Relaxed crystal structures

InGaN2 (I-42d), relaxed in r2SCANh:
{"group": "I-42d", "cell": {"a": 4.755, "c": 9.342}, "sites": [["In", "4a", 0, 0, 0], ["Ga", "4b", 0, 0, 0.5], ["N", "8d", 0.2859, 0.25, 0.125]]}

ZnInGaTe4 (I-4), relaxed in r2SCANh:
{"group": "I-4", "cell": {"a": 6.064, "c": 12.306}, "sites": [["Zn", "2a", 0, 0, 0], ["In", "2c", 0, 0.5, 0.25], ["Ga", "2b", 0, 0, 0.5], ["Te", "8g", 0.2232, 0.2716, 0.6263]]}

InGa2Te3 (C2/m), relaxed in r2SCANh:
{"group": "C2/m", "cell": {"a": 18.525, "b": 4.173, "c": 11.078, "beta": 108.26}, "sites": [["In", "4i", 0.1407, 0, 0.4189], ["Ga", "4i", 0.2399, 0, 0.2962], ["Ga", "4i", 0.4395, 0, 0.9146], ["Te", "4i", 0.1467, 0, 0.0587], ["Te", "4i", 0.1663, 0, 0.6843], ["Te", "4i", 0.4633, 0, 0.6878]]}

Cu2InGaS4 (I-42m), relaxed in r2SCANh:
{"group": "I-42m", "cell": {"a": 5.421, "c": 10.782}, "sites": [["Cu", "4d", 0, 0.5, 0.25], ["In", "2a", 0, 0, 0], ["Ga", "2b", 0, 0, 0.5], ["S", "8i", 0.2347, 0.2347, 0.3685]]}

Cu2InGaS4 (I-4), relaxed in r2SCANh:
{"group": "I-4", "cell": {"a": 5.415, "c": 10.83}, "sites": [["Cu", "2a", 0, 0, 0], ["Cu", "2c", 0, 0.5, 0.25], ["In", "2b", 0, 0, 0.5], ["Ga", "2d", 0, 0.5, 0.75], ["S", "8g", 0.2608, 0.2658, 0.6314]]}
